Relaxed point defects in Th2Rh2O7 (Fd-3m)

Each is one defect in a periodic cell, named by the atoms that it adds and removes. Nearby atoms may have rearranged, and its site needn't be the most stable one. Unless it was free, the lattice is the bulk crystal's, which may come from another functional.

One O vacancy (O55Rh16Th16, charge +1, atomic moments summing to 0.9 μB), loosely relaxed in r2SCAN:
87
Lattice="0 10.4552 0 -10.4552 0 0 0 0 10.4552" pbc="T T T"
Th -0.024 0.005 0.001
Th -5.231 5.192 0.023
Rh -0.007 5.251 0
Rh -7.827 7.869 0.003
Rh -5.191 0.109 0.109
O -1.312 3.934 0.979
O -6.579 9.308 1.076
O -9.126 1.304 1.308
O -1.615 1.306 1.305
O -3.898 3.594 1.308
O -9.185 4.261 1.316
O -6.829 6.531 1.306
O -3.926 6.532 1.302
O -0.983 6.537 1.304
O -9.186 8.81 1.295
O -3.897 9.478 1.301
O -6.58 3.755 1.54
O -1.31 9.137 1.643
Rh -5.189 2.498 2.497
Th -0.025 2.611 2.607
Rh -7.826 5.192 2.612
Th -2.617 5.25 2.637
Rh -0.008 7.817 2.612
Th -5.226 7.87 2.582
Rh -2.616 10.451 2.615
Th -7.986 10.368 2.697
O -3.896 1.309 3.59
O -9.109 6.521 3.583
O -6.58 1.536 3.754
O -1.312 0.969 3.931
O -8.824 3.904 3.907
O -4.188 3.945 3.948
O -1.303 3.922 3.921
O -6.51 6.194 3.911
O -1.292 6.832 3.933
O -6.537 9.131 3.933
O -3.606 9.154 3.913
O -9.485 9.11 3.956
O -3.929 6.566 4.236
O -9.188 1.314 4.256
Th -5.228 0.029 5.194
Rh -7.828 2.607 5.195
Th -2.618 2.642 5.248
Th -10.436 5.222 5.223
Rh -5.205 5.216 5.216
Rh -2.611 7.843 5.223
Rh -0.009 10.453 5.249
Th -7.792 7.812 5.255
O -6.511 3.908 6.194
O -1.292 9.132 6.235
O -6.828 1.304 6.533
O -3.925 1.308 6.535
O -0.984 1.305 6.53
O -9.11 3.588 6.523
O -9.139 6.534 6.533
O -6.195 6.531 6.533
O -1.627 6.532 6.533
O -3.928 8.832 6.5
O -9.11 9.483 6.545
O -3.93 4.243 6.567
O -1.294 3.932 6.833
O -6.509 9.155 6.872
Rh -0.006 2.61 7.815
Rh -2.611 5.224 7.842
Th -7.796 5.253 7.812
Th -10.437 7.842 7.844
Rh -5.203 7.847 7.847
Th -2.615 10.427 7.818
Rh -7.825 -0.001 7.873
Th -5.231 2.588 7.874
O -9.183 1.294 8.805
O -3.929 6.499 8.825
O -1.311 1.634 9.134
O -6.544 3.931 9.134
O -9.48 3.95 9.116
O -1.295 6.235 9.134
O -4.188 9.117 9.12
O -1.301 9.144 9.145
O -3.606 3.914 9.153
O -6.51 6.872 9.157
O -8.823 9.16 9.162
O -6.58 1.071 9.308
O -3.898 1.302 9.474
O -9.11 6.543 9.478
Th -7.984 2.69 10.376
Th -2.618 7.82 10.426
Rh -2.616 2.616 10.451

One Rh vacancy (O56Rh15Th16, charge -3), loosely relaxed in r2SCAN:
87
Lattice="0 10.4552 0 -10.4552 0 0 0 0 10.4552" pbc="T T T"
Rh -2.605 2.603 -0.001
Th -5.231 5.224 -0.001
Rh 0 5.225 -0.001
Th -2.618 7.835 0.004
Th -0.001 10.453 0.001
O -1.298 3.905 0.986
O -6.548 9.155 0.986
O -3.95 3.559 1.243
O -6.894 6.504 1.243
O -9.144 1.308 1.306
O -6.239 1.301 1.303
O -1.604 1.296 1.297
O -9.151 4.214 1.303
O -3.927 6.526 1.265
O -0.984 6.545 1.298
O -9.158 8.849 1.297
O -3.907 9.468 1.297
O -6.527 3.926 1.617
O -1.298 9.155 1.607
Rh -5.188 2.583 2.583
Th -0.003 2.615 2.618
Rh -7.87 5.265 2.583
Rh 0 7.848 2.605
Th -7.837 10.448 2.617
Rh -2.605 10.453 2.605
Th -2.653 5.226 2.65
Th -5.226 7.798 2.653
O -3.95 1.242 3.559
O -9.211 6.503 3.558
O -3.978 3.789 3.788
O -6.665 6.475 3.789
O -1.297 0.981 3.906
O -6.526 1.613 3.928
O -8.839 3.927 3.928
O -1.266 3.924 3.923
O -1.244 6.891 3.949
O -9.471 9.155 3.907
O -6.527 9.187 3.924
O -3.562 9.208 3.949
O -3.789 6.662 3.979
O -9.151 1.302 4.216
Th -2.651 2.652 5.223
Th -0.002 5.225 5.228
Th -7.8 7.805 5.223
Rh -2.584 7.869 5.187
Th -5.229 10.453 5.229
Rh 0 10.453 5.227
Rh -7.87 2.582 5.267
O -1.304 9.149 6.239
O -6.894 1.243 6.506
O -3.924 1.266 6.527
O -0.984 1.296 6.547
O -9.21 3.559 6.505
O -6.664 3.788 6.475
O -9.188 6.53 6.526
O -1.616 6.525 6.527
O -3.928 8.837 6.526
O -9.157 9.469 6.548
O -3.789 3.975 6.663
O -6.479 6.665 6.663
O -1.243 3.948 6.897
O -6.505 9.21 6.897
Th -2.618 0.003 7.836
Th -5.226 2.65 7.802
Rh 0 2.603 7.849
Th -7.805 5.226 7.799
Th -10.45 7.834 7.839
Rh -7.85 10.454 7.849
Rh -2.584 5.186 7.871
Rh -5.268 7.869 7.87
O -9.157 1.296 8.849
O -3.93 6.524 8.838
O -4.216 9.149 9.15
O -1.309 9.144 9.146
O -6.547 0.982 9.156
O -1.297 1.602 9.157
O -9.471 3.905 9.157
O -6.529 3.925 9.184
O -3.562 3.947 9.21
O -1.304 6.236 9.151
O -6.506 6.891 9.21
O -8.851 9.156 9.158
O -3.906 1.295 9.469
O -9.158 6.546 9.469
Th -7.834 2.618 10.446
Rh -7.849 7.848 10.454
Rh -5.227 10.452 10.454

One Rh vacancy (O56Rh15Th16, charge -2, atomic moments summing to 1 μB), loosely relaxed in r2SCAN:
87
Lattice="0 10.4552 0 -10.4552 0 0 0 0 10.4552" pbc="T T T"
Th -5.228 5.226 0.001
Rh -7.847 7.845 -0.001
Th -2.618 7.836 0.002
Th 0.001 10.454 0.002
O -1.298 3.905 0.989
O -6.548 9.154 0.989
O -3.957 3.553 1.243
O -6.899 6.496 1.244
O -9.144 1.309 1.307
O -6.229 1.308 1.307
O -1.613 1.293 1.295
O -9.144 4.224 1.308
O -3.925 6.528 1.266
O -0.984 6.549 1.297
O -9.16 8.84 1.296
O -3.904 9.469 1.297
O -6.524 3.929 1.647
O -1.296 9.157 1.629
Rh -5.189 2.591 2.593
Th -0.004 2.615 2.619
Rh -7.862 5.263 2.593
Rh 0 7.844 2.608
Th -7.838 10.448 2.618
Rh -2.608 10.452 2.607
Th -2.656 5.227 2.654
Th -5.224 7.796 2.655
O -3.958 1.241 3.536
O -9.212 6.495 3.536
O -3.995 3.793 3.797
O -6.66 6.459 3.797
O -1.305 0.982 3.909
O -6.525 1.627 3.929
O -8.826 3.928 3.93
O -1.272 3.924 3.929
O -9.471 9.148 3.909
O -6.528 9.182 3.929
O -3.797 6.655 3.989
O -1.242 6.894 3.957
O -3.559 9.211 3.957
O -9.149 1.304 4.22
Th -5.227 0 5.23
Th -2.661 2.656 5.228
Th -0.001 5.225 5.229
Th -7.797 7.794 5.228
Rh -2.591 7.862 5.188
Rh 0 10.453 5.226
Rh -7.863 2.59 5.265
O -1.306 9.147 6.234
O -6.899 1.24 6.497
O -3.927 1.27 6.524
O -0.982 1.303 6.545
O -9.213 3.555 6.497
O -6.657 3.795 6.464
O -9.183 6.525 6.524
O -1.63 6.524 6.525
O -3.93 8.822 6.524
O -9.15 9.471 6.545
O -3.794 3.994 6.656
O -6.46 6.658 6.656
O -1.243 3.957 6.919
O -6.497 9.21 6.918
Th -2.62 0.006 7.83
Rh 0 2.608 7.848
Th -5.227 2.653 7.795
Th -7.799 5.223 7.795
Th -10.447 7.834 7.833
Rh -7.845 10.453 7.848
Rh -2.592 5.188 7.862
Rh -5.267 7.861 7.862
O -9.159 1.294 8.825
O -3.931 6.522 8.807
O -1.31 6.228 9.146
O -4.225 9.143 9.145
O -1.309 9.144 9.144
O -6.55 0.984 9.156
O -1.295 1.608 9.158
O -9.47 3.903 9.156
O -6.528 3.923 9.187
O -3.557 3.955 9.21
O -6.499 6.896 9.211
O -8.844 9.158 9.159
O -3.907 1.297 9.465
O -9.156 6.545 9.464
Th -7.837 2.617 10.451
Rh -2.607 2.607 10.453
Rh 0 5.225 10.454
Rh -5.228 10.452 10.453

One Th vacancy (O56Rh16Th15, charge -4), loosely relaxed in r2SCAN:
87
Lattice="0 10.4552 0 -10.4552 0 0 0 0 10.4552" pbc="T T T"
Th -2.451 8.003 0.131
O -1.374 3.985 0.949
O -6.47 9.081 0.95
O -9.256 1.199 1.195
O -6.286 1.273 1.268
O -3.972 3.647 1.329
O -9.181 4.168 1.268
O -6.808 6.483 1.329
O -3.887 6.569 1.296
O -0.947 6.472 1.374
O -3.982 9.507 1.374
O -1.889 1.467 1.463
O -8.987 8.567 1.463
O -6.574 3.88 1.6
O -1.465 8.99 1.891
Th -0.127 2.451 2.447
Th -8.005 10.329 2.445
Rh -5.302 2.603 2.6
Rh -7.851 5.152 2.601
Th -2.616 5.229 2.616
Th -5.227 7.839 2.617
Rh -2.686 0.001 2.684
Rh -10.452 7.768 2.683
O -3.973 1.331 3.641
O -9.123 6.482 3.642
O -6.576 1.599 3.875
O -8.856 3.878 3.875
O -4.27 3.917 3.914
O -1.296 3.886 3.885
O -6.538 6.185 3.914
O -6.567 9.163 3.885
O -1.374 0.95 3.982
O -1.33 6.81 3.971
O -9.504 9.08 3.981
O -3.645 9.125 3.972
O -9.182 1.272 4.162
O -3.915 6.54 4.267
Rh -7.85 2.604 5.148
Rh -10.452 0.003 5.226
Th -5.224 0.003 5.227
Th -2.618 2.618 5.227
Rh -5.225 5.229 5.225
Th -0.002 5.226 5.223
Th -7.834 7.838 5.225
Rh -2.602 7.853 5.303
O -6.537 3.918 6.183
O -1.269 9.185 6.287
O -6.807 1.333 6.478
O -0.948 1.378 6.469
O -9.122 3.649 6.478
O -3.914 4.273 6.536
O -6.182 6.541 6.537
O -9.076 9.505 6.469
O -3.885 1.297 6.566
O -9.158 6.568 6.563
O -1.595 6.579 6.575
O -3.876 8.858 6.575
O -1.329 3.975 6.81
O -6.479 9.127 6.809
Rh -7.767 0.002 7.765
Th -5.224 2.618 7.832
Rh -10.453 2.689 7.766
Th -7.835 5.23 7.834
Rh -2.601 5.306 7.849
Rh -5.15 7.855 7.85
Th -2.449 0.133 8.002
Th -10.322 8.006 8.002
O -8.987 1.468 8.56
O -3.878 6.577 8.851
O -1.463 1.891 8.987
O -8.564 8.992 8.987
O -6.47 0.95 9.076
O -9.504 3.985 9.076
O -3.644 3.976 9.121
O -6.479 6.81 9.122
O -6.566 3.887 9.157
O -1.27 6.289 9.182
O -4.164 9.184 9.182
O -1.199 9.255 9.254
O -3.981 1.378 9.502
O -9.076 6.474 9.501
Th -8.004 2.449 10.324
Rh -5.226 0.001 10.452
Rh -2.684 2.689 10.452
Rh -10.452 5.23 10.453
Th -5.225 5.229 10.454
Rh -7.765 7.771 10.451

One Th vacancy (O56Rh16Th15, charge -3, atomic moments summing to 1 μB), loosely relaxed in r2SCAN:
87
Lattice="0 10.4552 0 -10.4552 0 0 0 0 10.4552" pbc="T T T"
Th -2.457 7.998 0.117
O -1.367 3.979 0.951
O -6.475 9.087 0.952
O -9.257 1.199 1.191
O -6.282 1.276 1.27
O -3.968 3.633 1.321
O -9.178 4.17 1.27
O -6.821 6.487 1.321
O -3.888 6.57 1.292
O -0.949 6.479 1.367
O -3.976 9.507 1.368
O -1.903 1.471 1.469
O -8.983 8.553 1.469
O -6.571 3.884 1.605
O -1.463 8.99 1.906
Th -0.112 2.457 2.454
Th -7.999 10.344 2.452
Rh -5.299 2.602 2.6
Rh -7.853 5.156 2.599
Th -2.617 5.229 2.612
Th -5.228 7.84 2.616
Rh -2.673 0.001 2.674
Rh -10.452 7.779 2.671
O -3.967 1.321 3.625
O -9.134 6.488 3.626
O -6.571 1.597 3.88
O -8.858 3.883 3.879
O -4.264 3.915 3.913
O -1.295 3.888 3.885
O -6.54 6.189 3.913
O -6.566 9.165 3.887
O -1.368 0.949 3.977
O -1.32 6.826 3.966
O -9.505 9.086 3.976
O -3.629 9.135 3.967
O -9.178 1.276 4.166
O -3.913 6.542 4.26
Rh -10.45 0.004 5.227
Th -5.223 0.004 5.227
Rh -7.851 2.604 5.151
Th -2.617 2.614 5.227
Rh -5.225 5.23 5.225
Th 0 5.227 5.224
Th -7.837 7.84 5.225
Rh -2.6 7.855 5.299
O -6.538 3.917 6.19
O -1.271 9.182 6.282
O -6.824 1.323 6.484
O -0.948 1.372 6.475
O -9.132 3.631 6.483
O -3.912 4.266 6.537
O -6.186 6.543 6.537
O -9.081 9.507 6.474
O -3.885 1.294 6.568
O -9.16 6.568 6.562
O -1.594 6.574 6.57
O -3.88 8.859 6.571
O -1.319 3.969 6.826
O -6.485 9.137 6.825
Rh -7.778 0.002 7.777
Th -5.224 2.617 7.836
Rh -10.454 2.677 7.778
Th -7.839 5.233 7.834
Rh -2.601 5.302 7.849
Rh -5.154 7.857 7.851
Th -2.453 0.114 7.997
Th -10.335 7.998 7.994
O -8.988 1.467 8.545
O -3.882 6.574 8.845
O -1.467 1.903 8.981
O -8.549 8.987 8.981
O -6.476 0.951 9.082
O -9.503 3.979 9.083
O -3.632 3.971 9.129
O -6.484 6.822 9.13
O -6.567 3.89 9.158
O -1.273 6.286 9.179
O -4.167 9.181 9.18
O -1.196 9.254 9.256
O -3.975 1.371 9.502
O -9.083 6.479 9.501
Th -7.996 2.456 10.335
Rh -5.227 0 10.451
Rh -2.672 2.678 10.452
Rh -10.452 5.23 10.453
Th -5.225 5.229 10.454
Rh -7.776 7.783 10.452

One interstitial O atom (O57Rh16Th16, charge -2), loosely relaxed in r2SCAN:
89
Lattice="0 10.4552 0 -10.4552 0 0 0 0 10.4552" pbc="T T T"
Th -7.864 2.637 0.002
Th -2.584 7.812 0.007
Rh -7.82 7.863 0.004
O -1.292 3.931 0.824
O -6.525 9.154 0.994
O -1.66 1.134 1.119
O -4.092 3.573 1.122
O -9.181 1.329 1.313
O -6.27 1.29 1.278
O -9.176 4.247 1.303
O -6.837 6.539 1.305
O -3.898 6.497 1.31
O -0.979 6.504 1.304
O -9.145 8.847 1.303
O -3.935 9.411 1.279
O -6.592 3.916 1.627
O -1.311 9.092 1.629
Th -7.867 0.019 2.623
Rh -5.3 2.587 2.576
Th -0.15 2.618 2.602
Th -2.619 5.054 2.586
Rh -7.857 5.226 2.621
Th -5.192 7.811 2.63
Rh 0 7.825 2.621
Rh -2.639 10.384 2.576
O -2.385 2.827 2.816
O -4.093 1.135 3.563
O -9.112 6.57 3.616
O -1.292 0.832 3.915
O -6.59 1.636 3.907
O -8.819 3.937 3.925
O -4.391 3.929 3.916
O -6.544 6.226 3.926
O -1.291 6.873 3.927
O -9.454 9.136 3.927
O -3.59 9.096 3.909
O -6.524 9.153 3.899
O -1.129 4.11 4.102
O -9.175 1.314 4.232
O -3.911 6.506 4.233
Th -2.622 2.594 5.043
Th -5.237 0.001 5.239
Rh -7.858 2.633 5.215
Rh -5.246 5.238 5.224
Rh -2.595 7.828 5.216
Th -7.817 7.863 5.23
Rh -10.443 10.433 5.223
Th -10.406 5.3 5.291
O -6.543 3.94 6.213
O -1.287 9.14 6.214
O -6.839 1.319 6.529
O -3.9 1.325 6.487
O -0.978 1.316 6.49
O -3.91 4.25 6.492
O -6.211 6.56 6.546
O -3.913 8.846 6.528
O -9.12 9.471 6.548
O -9.111 3.632 6.558
O -9.074 6.611 6.599
O -1.599 6.58 6.566
O -1.288 3.942 6.867
O -6.523 9.16 6.869
Th -2.585 0.025 7.796
Rh -10.453 2.632 7.811
Th -5.191 2.647 7.797
Rh -2.595 5.231 7.814
Rh -5.213 7.861 7.85
Rh -7.821 0.016 7.851
Th -7.816 5.24 7.851
Th -10.432 7.876 7.861
O -9.146 1.313 8.833
O -3.915 6.538 8.834
O -6.526 1.005 9.143
O -1.309 1.639 9.078
O -9.457 3.938 9.125
O -6.524 3.91 9.14
O -3.59 3.923 9.083
O -1.287 6.226 9.128
O -6.525 6.876 9.147
O -4.223 9.155 9.142
O -1.32 9.158 9.143
O -8.804 9.162 9.151
O -3.934 1.293 9.399
O -9.12 6.561 9.456
Th 0 -0.001 10.445
Rh -2.635 2.592 10.37
Rh -10.443 5.238 10.424
Th -5.239 5.241 10.444
Rh -5.234 10.446 10.434

One interstitial Rh atom (O56Rh17Th16, charge +3), loosely relaxed in r2SCAN:
89
Lattice="0 10.4552 0 -10.4552 0 0 0 0 10.4552" pbc="T T T"
Th -5.34 5.335 0.019
Rh -7.813 7.87 0
Th -10.346 10.344 0.02
O -1.29 3.937 0.602
O -6.482 9.2 0.961
O -9.129 1.303 1.312
O -6.25 1.354 1.307
O -9.219 4.245 1.332
O -0.982 6.464 1.332
O -6.868 6.574 1.342
O -3.924 6.554 1.309
O -9.108 8.814 1.342
O -3.872 9.433 1.307
O -1.441 1.104 1.432
O -4.124 3.786 1.431
Rh -3.129 2.098 1.672
O -6.653 3.919 1.688
O -1.308 9.03 1.687
Th -7.819 0.012 2.627
Rh -7.874 5.241 2.644
Rh -10.442 7.809 2.645
Th -5.213 7.863 2.625
Th -10.407 2.592 2.666
Rh -5.352 2.686 2.656
Th -2.637 5.276 2.666
Rh -2.541 10.33 2.656
O -3.919 1.309 3.559
O -9.145 6.538 3.635
O -6.551 1.646 3.931
O -8.832 3.924 3.935
O -1.28 3.948 3.915
O -6.534 6.208 3.922
O -1.304 6.85 3.935
O -9.474 9.148 3.922
O -3.582 9.132 3.931
O -6.519 9.161 3.927
O -1.329 0.913 3.997
O -4.315 3.899 3.997
O -9.16 1.319 4.245
O -3.908 6.523 4.245
Rh -7.85 2.631 5.239
Th -2.591 2.636 5.241
Th -10.453 5.23 5.241
Rh -5.244 5.241 5.245
Th -7.835 7.847 5.22
Rh -2.596 7.832 5.239
Rh -10.443 10.437 5.244
Th -5.242 10.441 5.277
O -6.566 3.954 6.211
O -1.274 9.116 6.212
O -6.85 1.319 6.529
O -3.91 1.316 6.492
O -0.962 1.299 6.549
O -9.158 3.59 6.538
O -3.928 4.264 6.549
O -9.14 6.543 6.535
O -1.638 6.525 6.538
O -6.203 6.565 6.54
O -3.908 8.832 6.529
O -9.118 9.481 6.54
O -6.513 9.169 6.847
O -1.313 3.914 6.865
Rh -7.809 0.008 7.836
Rh -10.421 2.597 7.837
Th -5.249 2.631 7.804
Th -7.83 5.248 7.831
Rh -2.63 5.262 7.837
Th -10.435 7.853 7.831
Rh -5.22 7.874 7.837
Th -2.596 10.431 7.805
O -9.093 1.308 8.811
O -3.92 6.59 8.811
O -9.456 3.943 9.124
O -1.284 6.226 9.124
O -6.534 6.896 9.137
O -8.786 9.149 9.138
O -6.499 0.991 9.156
O -3.824 1.403 9.216
O -1.139 1.535 9.172
O -6.539 3.941 9.155
O -3.692 4.088 9.172
O -1.284 9.144 9.156
O -4.237 9.183 9.155
O -9.115 6.568 9.515
Rh -2.393 2.834 9.903
Th -7.865 2.616 10.425
Rh -10.442 5.241 10.414
Th -2.608 7.819 10.423
Rh -5.193 0.034 10.453

One interstitial Rh atom (O56Rh17Th16, charge +1), loosely relaxed in r2SCAN:
89
Lattice="0 10.4552 0 -10.4552 0 0 0 0 10.4552" pbc="T T T"
Rh -5.2 0.028 0.005
Th -5.371 5.355 0.022
Th -10.327 10.309 0.018
O -1.285 3.932 0.752
O -6.486 9.2 0.975
O -9.13 1.298 1.309
O -6.251 1.34 1.323
O -9.196 4.251 1.32
O -0.978 6.481 1.325
O -3.929 6.554 1.311
O -3.888 9.432 1.322
O -1.447 1.032 1.41
O -4.189 3.782 1.414
O -6.879 6.594 1.366
O -9.09 8.804 1.367
Rh -3.111 2.116 1.534
O -6.664 3.901 1.7
O -1.329 9.014 1.701
Th -0.024 2.617 2.567
Rh -7.879 5.232 2.65
Th -2.616 5.211 2.58
Th -7.832 0.033 2.66
Rh -5.335 2.671 2.665
Rh -10.452 7.803 2.651
Th -5.198 7.854 2.651
Rh -2.557 10.346 2.664
O -3.932 1.295 3.586
O -9.147 6.535 3.639
O -8.849 3.909 3.914
O -1.287 3.94 3.905
O -6.539 6.215 3.933
O -1.317 6.833 3.918
O -9.469 9.143 3.933
O -6.516 9.167 3.939
O -1.334 0.929 3.989
O -6.545 1.631 3.952
O -4.298 3.892 3.992
O -3.598 9.137 3.952
O -9.172 1.327 4.232
O -3.902 6.512 4.232
Rh -7.858 2.631 5.233
Th -2.59 2.633 5.23
Th -10.454 5.222 5.218
Rh -5.24 5.243 5.239
Th -7.835 7.847 5.226
Rh -2.596 7.826 5.234
Rh -10.44 10.443 5.238
Th -5.233 10.45 5.294
O -6.566 3.959 6.212
O -1.271 9.118 6.213
O -6.834 1.345 6.546
O -3.897 1.328 6.502
O -9.173 3.601 6.526
O -9.147 6.536 6.519
O -1.626 6.509 6.525
O -6.202 6.57 6.538
O -3.883 8.848 6.547
O -9.113 9.481 6.537
O -0.959 1.303 6.554
O -3.923 4.268 6.554
O -6.514 9.168 6.832
O -1.321 3.905 6.878
Rh -7.79 0.013 7.834
Th -2.549 0.015 7.824
Th -5.212 2.679 7.819
Th -7.85 5.236 7.829
Th -10.45 7.833 7.826
Rh -5.214 7.892 7.835
Rh -10.405 2.584 7.857
Rh -2.643 5.277 7.857
O -9.046 1.32 8.8
O -3.907 6.636 8.8
O -9.433 3.934 9.13
O -1.294 6.248 9.131
O -6.535 6.913 9.122
O -8.77 9.146 9.119
O -6.483 0.995 9.156
O -3.845 1.384 9.192
O -6.56 3.942 9.151
O -1.286 9.12 9.152
O -4.232 9.199 9.157
O -1.041 1.455 9.266
O -3.772 4.186 9.267
O -9.104 6.581 9.452
Rh -2.432 2.794 9.794
Th -7.855 2.606 10.428
Rh -10.43 5.25 10.426
Th -2.62 7.824 10.43
Rh -7.804 7.88 10.447

One interstitial Rh atom (O56Rh17Th16, charge +2, atomic moments summing to 1 μB), loosely relaxed in r2SCAN:
89
Lattice="0 10.4552 0 -10.4552 0 0 0 0 10.4552" pbc="T T T"
Rh -5.186 0.041 0.004
Th -5.345 5.344 0.016
Th -10.339 10.338 0.017
O -1.296 3.931 0.664
O -6.479 9.204 0.962
O -9.137 1.306 1.315
O -6.25 1.352 1.31
O -9.214 4.239 1.332
O -3.921 6.546 1.318
O -0.988 6.468 1.332
O -6.87 6.58 1.347
O -9.103 8.812 1.347
O -3.876 9.431 1.31
O -1.451 1.091 1.432
O -4.136 3.776 1.432
Rh -3.146 2.081 1.631
O -6.654 3.912 1.692
O -1.315 9.028 1.692
Th -7.822 0.02 2.63
Th -10.428 2.61 2.645
Rh -7.874 5.237 2.647
Th -2.615 5.251 2.647
Rh -10.445 7.807 2.646
Th -5.209 7.863 2.633
Rh -5.348 2.679 2.659
Rh -2.548 10.334 2.659
O -3.928 1.299 3.569
O -9.147 6.535 3.633
O -6.552 1.642 3.933
O -8.836 3.923 3.931
O -1.28 3.945 3.917
O -6.534 6.216 3.922
O -1.304 6.846 3.931
O -9.467 9.148 3.922
O -3.586 9.13 3.933
O -6.522 9.163 3.926
O -1.336 0.918 3.996
O -4.309 3.891 3.996
O -9.169 1.327 4.233
O -3.9 6.513 4.233
Rh -7.851 2.633 5.234
Th -2.587 2.64 5.238
Th -10.453 5.231 5.242
Rh -5.244 5.239 5.24
Th -7.841 7.841 5.219
Rh -2.595 7.831 5.234
Rh -10.442 10.439 5.241
Th -5.244 10.438 5.281
O -6.564 3.954 6.212
O -1.274 9.118 6.212
O -6.84 1.326 6.531
O -3.907 1.321 6.489
O -9.165 3.594 6.531
O -9.143 6.539 6.529
O -1.633 6.518 6.531
O -6.209 6.569 6.537
O -3.901 8.842 6.531
O -9.113 9.473 6.537
O -0.962 1.302 6.552
O -3.925 4.266 6.552
O -6.515 9.167 6.84
O -1.319 3.908 6.873
Rh -7.802 0.009 7.836
Rh -10.413 2.596 7.848
Th -5.237 2.645 7.808
Th -7.837 5.245 7.829
Rh -2.631 5.269 7.849
Th -10.437 7.846 7.829
Rh -5.218 7.881 7.836
Th -2.582 10.446 7.808
O -9.077 1.314 8.808
O -3.913 6.605 8.809
O -9.441 3.944 9.123
O -1.283 6.242 9.123
O -6.529 6.902 9.133
O -8.78 9.154 9.134
O -6.49 0.99 9.155
O -3.825 1.402 9.206
O -1.112 1.493 9.208
O -6.546 3.94 9.157
O -3.734 4.115 9.208
O -1.287 9.137 9.156
O -4.237 9.192 9.155
O -9.105 6.578 9.473
Rh -2.4 2.827 9.889
Th -7.871 2.614 10.425
Rh -10.44 5.243 10.414
Th -2.613 7.811 10.425
Rh -7.808 7.874 10.449

One interstitial Th atom (O56Rh16Th17, charge +4), loosely relaxed in r2SCAN:
89
Lattice="0 10.4552 0 -10.4552 0 0 0 0 10.4552" pbc="T T T"
Th -7.836 2.656 0.033
Rh -0.021 5.205 0.035
Th -2.574 7.847 0.034
Rh -7.83 7.852 0.023
O -6.507 9.176 0.946
Th -3.234 1.99 0.974
O -9.092 1.308 1.316
O -6.205 1.36 1.3
O -1.521 3.703 1.304
O -3.918 6.589 1.316
O -3.868 9.477 1.301
O -9.213 4.261 1.353
O -0.965 6.468 1.352
O -6.88 6.578 1.363
O -9.106 8.803 1.361
O -1.297 1.017 1.452
O -4.206 3.928 1.452
O -6.686 3.927 1.72
O -1.303 8.991 1.723
Th -7.845 0.009 2.661
Th -10.401 2.616 2.683
Rh -5.359 2.745 2.712
Rh -7.873 5.254 2.669
Th -2.608 5.282 2.679
Rh -10.427 7.807 2.668
Th -5.215 7.834 2.664
Rh -2.482 10.322 2.713
O -3.801 1.426 3.504
O -9.119 6.562 3.669
O -6.533 6.224 3.937
O -9.458 9.148 3.937
O -6.522 9.159 3.926
O -1.3 0.91 4.029
O -6.529 1.648 3.957
O -8.826 3.943 3.978
O -4.316 3.927 4.028
O -1.297 3.93 3.994
O -1.282 6.855 3.979
O -3.578 9.153 3.958
O -9.118 1.285 4.281
O -3.94 6.563 4.282
Th -5.213 0.015 5.201
Th -10.411 5.269 5.194
Rh -7.855 2.607 5.252
Th -2.577 2.652 5.312
Rh -5.247 5.267 5.255
Rh -2.619 7.826 5.253
Th -7.82 7.865 5.272
Rh -10.414 10.436 5.255
O -6.571 3.958 6.22
O -1.268 9.11 6.22
O -6.874 1.298 6.513
O -3.941 1.287 6.493
O -0.918 1.313 6.534
O -3.914 4.31 6.535
O -3.928 8.808 6.513
O -9.119 3.538 6.597
O -9.146 6.536 6.559
O -6.222 6.565 6.561
O -1.688 6.562 6.597
O -9.117 9.459 6.562
O -6.487 9.195 6.84
O -1.218 4.008 6.894
Th -5.323 2.646 7.729
Th -2.579 10.359 7.727
Rh -10.381 2.575 7.848
Rh -2.652 5.302 7.849
Rh -5.232 7.886 7.822
Rh -7.796 10.449 7.823
Th -7.857 5.231 7.858
Th -10.453 7.822 7.859
O -9.035 1.333 8.772
Rh -2.313 2.915 8.782
O -3.893 6.649 8.77
O -6.481 0.96 9.123
O -1.097 1.463 9.136
O -3.765 4.131 9.136
O -6.58 6.908 9.118
O -8.774 9.1 9.117
O -4.266 9.202 9.123
O -3.767 1.46 9.233
O -9.456 3.911 9.172
O -6.533 3.946 9.164
O -1.316 6.226 9.174
O -1.281 9.149 9.163
O -9.18 6.501 9.584
Th -5.345 5.406 10.449
Th -10.274 10.338 10.446
Rh -5.267 10.415 10.411
